Relaxed structures: I4/mmm TiH2(101) on P-421m AgYTe2(101)

14 cells of TiH2(101) on 2 of AgYTe2(101), with [2-1-2] along [1-1-1]; the film is strained by +3.2% and +0.0% in the plane and −1.8% along its normal. The learned potential PET-MAD placed the film on the substrate, for up to three pairs of terminations. DFT then relaxed up to 6 Å on each side of the interface, with the rest of the substrate held and the rest of the film rigid, and the same atoms of each slab alone.

The interface (24 Ag, 112 H, 48 Te, 56 Ti and 24 Y atoms), relaxed in r2SCAN+rVV10:
264
Lattice="7.1244 8.4987 0 -7.1244 8.4987 0 0 0 46.08" pbc="T T F"
Te 1.293 3.073 7.038
Te 1.293 11.571 7.038
Te -4.923 7.253 7.19
Te 2.201 7.253 7.19
Ag -3.922 9.69 7.94
Ag 3.202 9.69 7.94
Y 0.123 0.557 8.287
Y 0.123 9.056 8.287
Y -3.844 4.742 8.547
Y 3.28 4.742 8.547
Ag 0.042 4.212 9.287
Te -1.483 6.606 9.309
Ag 0.042 12.711 9.287
Te -1.483 15.105 9.309
Te -2.087 10.819 9.589
Te 5.038 10.819 9.589
Te -5.661 9.035 10.965
Te 1.463 9.034 10.965
Te 2.108 4.628 11.269
Ag -3.518 7.089 11.252
Ag 3.607 7.089 11.252
Te 2.108 13.126 11.269
Y 0 6.608 12.014
Y 0 15.107 12.014
Y -3.562 10.617 12.385
Y 3.562 10.617 12.385
Ag 0 1.607 13.171
Te -1.442 4.106 13.217
Ag 0 10.106 13.171
Te -1.442 12.605 13.217
Te -2.12 8.175 13.494
Te 5.004 8.175 13.494
Te 1.442 6.524 14.789
Te 1.442 15.023 14.789
Ag -3.562 4.593 15.113
Ag 3.562 4.593 15.113
Te -5.004 10.593 15.067
Te 2.12 10.593 15.067
Y 0 4.082 15.899
Y 0 12.581 15.899
Y -3.562 8.09 16.269
Y 3.562 8.09 16.269
Ag 0 7.579 17.055
Te -1.442 10.078 17.101
Te 5.682 10.078 17.101
Ag 0 16.078 17.055
Te -2.12 5.649 17.379
Te -2.12 14.147 17.379
Te 1.442 3.997 18.674
Te 1.442 12.496 18.674
Te -5.004 8.066 18.951
Te 2.12 8.066 18.951
Ag -3.562 10.565 18.997
Ag 3.562 10.565 18.997
Y 0 1.556 19.783
Y 0 10.054 19.783
Y -3.562 5.564 20.154
Y 3.562 5.564 20.154
Ag 0 5.053 20.939
Ag 0 13.552 20.939
Te -1.442 7.552 20.986
Te 5.682 7.552 20.986
Te -2.12 3.122 21.263
Te -2.12 11.621 21.263
Te -5.682 9.97 22.558
Te 1.442 9.97 22.558
Te 2.12 5.54 22.836
Te 2.12 14.039 22.836
Ag -3.562 8.039 22.882
Ag 3.562 8.039 22.882
Y 0 7.528 23.668
Y 0 16.027 23.668
Y -3.497 11.479 23.976
Y 3.584 11.559 24.077
Ag -0.152 2.499 24.661
Ag -0.041 10.877 24.813
Te -1.308 13.444 24.815
Te -1.382 5.033 25.004
Te -2.199 9.052 25.205
Te 4.995 9.08 25.184
Ag 3.406 5.529 26.077
Te -5.64 7.286 26.313
Te 1.552 7.62 26.342
Te 1.977 3.172 26.468
Ag -3.649 5.251 26.634
Te 2.031 11.416 26.837
Y -0.012 13.469 27.621
Y 0.22 5.272 27.783
Y -4.072 9.286 27.938
Y 3.706 9.138 28.047
Te -2.264 6.87 28.536
Ag 0.099 16.58 28.503
Ag 0.364 8.693 28.626
Te -1.778 11.148 28.637
Te -0.787 2.346 28.674
Te 4.485 6.203 28.689
H 1.984 4.15 30.002
H 0.52 13.31 29.964
H -0.756 5.257 30.076
H -4.545 9.551 30.08
H 3.545 12.043 30.12
H 1.509 7.146 30.173
H 3.967 9.039 30.224
H 1.017 10.267 30.242
H -4.218 6.516 30.308
H -0.084 16.288 30.384
H -1.505 8.414 30.504
Ti -0.333 6.958 30.843
Ti -3.789 11.151 30.845
Ti -1.421 13.079 30.774
Ti 0.664 0.975 30.89
Ti 0.24 3.905 30.877
Ti -2.917 5.182 30.88
Ti 2.691 5.758 30.858
Ti 4.718 10.684 30.948
Ti 1.767 11.881 30.911
Ti 5.185 7.596 31.01
Ti -3.372 8.081 30.959
Ti 2.088 8.83 30.983
Ti -0.774 10.036 30.965
Ti 1.164 14.894 30.954
H -3.264 12.852 31.221
H -0.499 2.33 31.506
H 1.528 2.575 31.453
H -1.665 3.873 31.461
H 0.894 5.595 31.508
H 4.52 5.914 31.549
H -2.129 6.775 31.538
H 3.318 7.481 31.507
H -5.241 8.082 31.514
H 5.91 9.228 31.493
H -2.68 9.763 31.491
H 2.906 10.494 31.536
H -2.012 11.451 31.465
H -0.066 11.779 31.452
H 2.403 13.545 31.513
H -0.655 14.713 31.473
H 0.332 8.633 31.564
H -3.822 11.327 32.737
H -1.289 13.159 32.737
H 0.744 1.03 32.787
H 0.242 4.061 32.773
H -2.819 5.278 32.773
H 2.755 5.87 32.762
H -0.279 7.086 32.766
H -3.332 8.301 32.825
H 2.259 8.935 32.843
H -0.781 10.157 32.833
H 4.808 10.755 32.822
H 1.769 11.972 32.782
H 1.227 15.005 32.806
H 5.298 7.698 32.855
Ti 1.475 2.694 33.429
Ti -1.601 3.924 33.441
Ti 0.934 5.714 33.419
Ti -2.113 6.928 33.44
Ti -5.172 8.162 33.443
Ti 0.422 8.754 33.448
Ti -0.06 11.83 33.425
Ti -3.138 12.997 33.41
Ti 2.471 13.636 33.431
Ti 3.45 7.533 33.465
Ti 6.013 9.351 33.466
Ti -2.625 9.954 33.453
Ti 2.97 10.599 33.455
Ti -0.603 14.802 33.451
H -0.369 2.555 34.009
H 2.171 4.374 34.01
H -0.881 5.589 34.011
H 4.689 6.174 34.016
H -3.942 6.809 34.023
H 1.632 7.397 34.021
H -1.401 8.614 34.018
H 4.185 9.227 34.025
H -4.446 9.838 34.015
H 1.142 10.458 34.024
H -1.901 11.66 33.998
H 3.696 12.282 34.018
H 0.649 13.489 34.018
H 0.121 16.507 34.019
H 1.541 2.889 35.321
H -1.512 4.103 35.321
H 1.032 5.925 35.321
H -2.021 7.139 35.321
H 3.576 7.746 35.321
H -5.075 8.353 35.321
H 0.523 8.96 35.321
H 6.121 9.567 35.321
H -2.53 10.174 35.321
H 3.067 10.781 35.321
H 0.014 11.995 35.321
H -3.039 13.209 35.321
H 2.559 13.816 35.321
H -0.495 15.03 35.321
Ti -0.293 2.733 35.899
Ti 2.251 4.554 35.899
Ti -0.802 5.768 35.899
Ti 4.795 6.375 35.899
Ti -3.856 6.982 35.899
Ti 1.742 7.589 35.899
Ti -1.311 8.803 35.899
Ti 4.287 9.41 35.899
Ti -4.364 10.017 35.899
Ti 1.233 10.624 35.899
Ti -1.82 11.838 35.899
Ti 3.778 12.446 35.899
Ti 0.724 13.66 35.899
Ti 0.216 16.695 35.899
H 0.925 1.369 36.522
H -2.129 2.583 36.522
H 0.416 4.405 36.522
H -2.638 5.619 36.522
H 2.96 6.226 36.522
H -5.691 6.833 36.522
H -0.093 7.44 36.522
H 5.505 8.047 36.522
H -3.147 8.654 36.522
H 2.451 9.261 36.522
H -0.602 10.475 36.522
H -3.655 11.689 36.522
H 1.942 12.296 36.522
H -1.111 13.51 36.522
H -0.265 2.8 37.804
H -3.319 4.014 37.804
H 2.279 4.621 37.804
H -0.774 5.835 37.804
H 4.824 6.442 37.804
H -3.827 7.049 37.804
H 1.77 7.656 37.804
H -6.881 8.263 37.804
H -1.283 8.87 37.804
H 4.315 9.477 37.804
H -4.336 10.084 37.804
H 1.261 10.691 37.804
H -1.792 11.905 37.804
H 0.752 13.727 37.804
Ti 0.955 1.433 38.358
Ti -2.099 2.647 38.358
Ti 0.446 4.469 38.358
Ti -2.608 5.683 38.358
Ti 2.99 6.29 38.358
Ti -5.661 6.897 38.358
Ti -0.063 7.504 38.358
Ti 5.535 8.111 38.358
Ti -3.117 8.718 38.358
Ti 2.481 9.325 38.358
Ti -0.572 10.539 38.358
Ti -3.625 11.753 38.358
Ti 1.972 12.36 38.358
Ti -1.081 13.574 38.358
H -0.903 1.249 39.128
H 1.642 3.07 39.128
H -1.412 4.284 39.128
H -4.465 5.498 39.128
H 1.133 6.105 39.128
H -1.921 7.32 39.128
H 3.677 7.926 39.128
H -4.974 8.534 39.128
H 0.624 9.141 39.128
H -2.429 10.355 39.128
H 3.168 10.962 39.128
H 0.115 12.176 39.128
H -2.938 13.39 39.128
H -0.394 15.211 39.128

The strained slab of I4/mmm TiH2(101) alone (112 H and 56 Ti atoms), relaxed in r2SCAN+rVV10:
168
Lattice="7.1244 8.4987 0 -7.1244 8.4987 0 0 0 22.4" pbc="T T F"
H -0.622 2.257 6.65
H 1.923 4.078 6.649
H -1.13 5.293 6.65
H 4.467 5.899 6.649
H -4.184 6.506 6.649
H 1.414 7.114 6.649
H -1.639 8.328 6.65
H 3.959 8.935 6.65
H -4.693 9.542 6.65
H -2.148 11.363 6.65
H 3.45 11.97 6.65
H 0.396 13.184 6.65
H -0.113 16.219 6.65
H 0.905 10.149 6.65
Ti 0.575 0.855 7.473
Ti 0.067 3.891 7.473
Ti -2.987 5.105 7.473
Ti 2.611 5.711 7.473
Ti -0.442 6.926 7.473
Ti 5.155 7.532 7.473
Ti -3.496 8.139 7.473
Ti 2.102 8.746 7.473
Ti -0.951 9.96 7.473
Ti 4.647 10.568 7.473
Ti -4.005 11.175 7.473
Ti 1.593 11.782 7.473
Ti -1.461 12.996 7.473
Ti 1.084 14.817 7.473
H 1.293 2.528 8.017
H -1.76 3.743 8.018
H 0.785 5.564 8.017
H -2.269 6.778 8.017
H 3.329 7.385 8.017
H -5.322 7.992 8.017
H 0.276 8.599 8.018
H 5.873 9.206 8.017
H -2.778 9.813 8.017
H 2.82 10.42 8.018
H -0.233 11.634 8.018
H -3.287 12.848 8.017
H 2.311 13.455 8.018
H -0.742 14.669 8.017
H 0.657 0.955 9.327
H 0.149 3.991 9.327
H -2.905 5.205 9.327
H 2.693 5.812 9.327
H -0.36 7.026 9.327
H 5.237 7.633 9.327
H -3.414 8.24 9.327
H 2.184 8.847 9.327
H -0.869 10.061 9.327
H 4.729 10.668 9.327
H -3.923 11.275 9.327
H 1.675 11.882 9.327
H -1.378 13.096 9.327
H 1.166 14.917 9.327
Ti 1.373 2.622 9.966
Ti -1.681 3.836 9.966
Ti 0.864 5.657 9.966
Ti -2.19 6.871 9.966
Ti 3.408 7.478 9.966
Ti -5.243 8.085 9.966
Ti 0.355 8.692 9.966
Ti 5.953 9.299 9.966
Ti -2.699 9.906 9.966
Ti 2.899 10.514 9.966
Ti -0.154 11.728 9.966
Ti -3.207 12.942 9.966
Ti 2.39 13.549 9.966
Ti -0.663 14.763 9.966
H -0.456 2.473 10.55
H 2.088 4.294 10.55
H -0.965 5.509 10.55
H 4.632 6.115 10.55
H -4.019 6.723 10.55
H 1.579 7.33 10.55
H -1.474 8.544 10.55
H 4.124 9.151 10.55
H -4.527 9.758 10.55
H 1.07 10.365 10.55
H -1.983 11.579 10.55
H 3.615 12.186 10.55
H 0.561 13.4 10.55
H 0.053 16.435 10.55
H 1.472 2.768 11.852
H -1.581 3.982 11.852
H 0.963 5.803 11.852
H -2.09 7.017 11.852
H 3.508 7.624 11.852
H -5.143 8.231 11.852
H 0.455 8.838 11.852
H 6.052 9.445 11.852
H -2.599 10.053 11.852
H 2.999 10.66 11.852
H -0.054 11.874 11.852
H -3.108 13.088 11.852
H 2.49 13.695 11.852
H -0.563 14.909 11.852
Ti -0.362 2.611 12.43
Ti 2.183 4.432 12.43
Ti -0.871 5.647 12.43
Ti 4.727 6.253 12.43
Ti -3.924 6.861 12.43
Ti 1.674 7.468 12.43
Ti -1.38 8.682 12.43
Ti 4.218 9.289 12.43
Ti -4.433 9.896 12.43
Ti 1.165 10.503 12.43
Ti -1.889 11.717 12.43
Ti 3.709 12.324 12.43
Ti 0.656 13.538 12.43
Ti 0.147 16.573 12.43
H 0.856 1.248 13.052
H 0.347 4.283 13.052
H -2.706 5.497 13.052
H 2.892 6.104 13.052
H -0.162 7.318 13.052
H 5.436 7.925 13.052
H -3.215 8.533 13.052
H 2.383 9.14 13.052
H -0.671 10.354 13.052
H 4.927 10.961 13.052
H -3.724 11.568 13.052
H 1.874 12.175 13.052
H -1.18 13.389 13.052
H 1.365 15.21 13.052
H -0.334 2.678 14.334
H 2.211 4.499 14.334
H -0.843 5.714 14.334
H 4.755 6.321 14.334
H -3.896 6.928 14.334
H 1.702 7.535 14.334
H -1.352 8.749 14.334
H 4.246 9.356 14.334
H -4.405 9.963 14.334
H 1.193 10.57 14.334
H -1.86 11.784 14.334
H 3.737 12.391 14.334
H 0.684 13.605 14.334
H 0.175 16.641 14.334
Ti 0.886 1.312 14.889
Ti 0.377 4.347 14.889
Ti -2.676 5.561 14.889
Ti 2.922 6.168 14.889
Ti -0.132 7.382 14.889
Ti 5.466 7.989 14.889
Ti -3.185 8.596 14.889
Ti 2.413 9.204 14.889
Ti -0.641 10.418 14.889
Ti 4.957 11.025 14.889
Ti -3.694 11.632 14.889
Ti 1.904 12.239 14.889
Ti -1.15 13.453 14.889
Ti 1.395 15.274 14.889
H 1.573 2.949 15.658
H -1.48 4.163 15.658
H 1.064 5.984 15.658
H -1.989 7.198 15.658
H 3.609 7.805 15.658
H -5.042 8.412 15.658
H 0.555 9.019 15.658
H 6.153 9.626 15.658
H -2.498 10.233 15.658
H 3.1 10.84 15.658
H 0.046 12.055 15.658
H -3.007 13.269 15.658
H 2.591 13.876 15.658
H -0.462 15.09 15.658
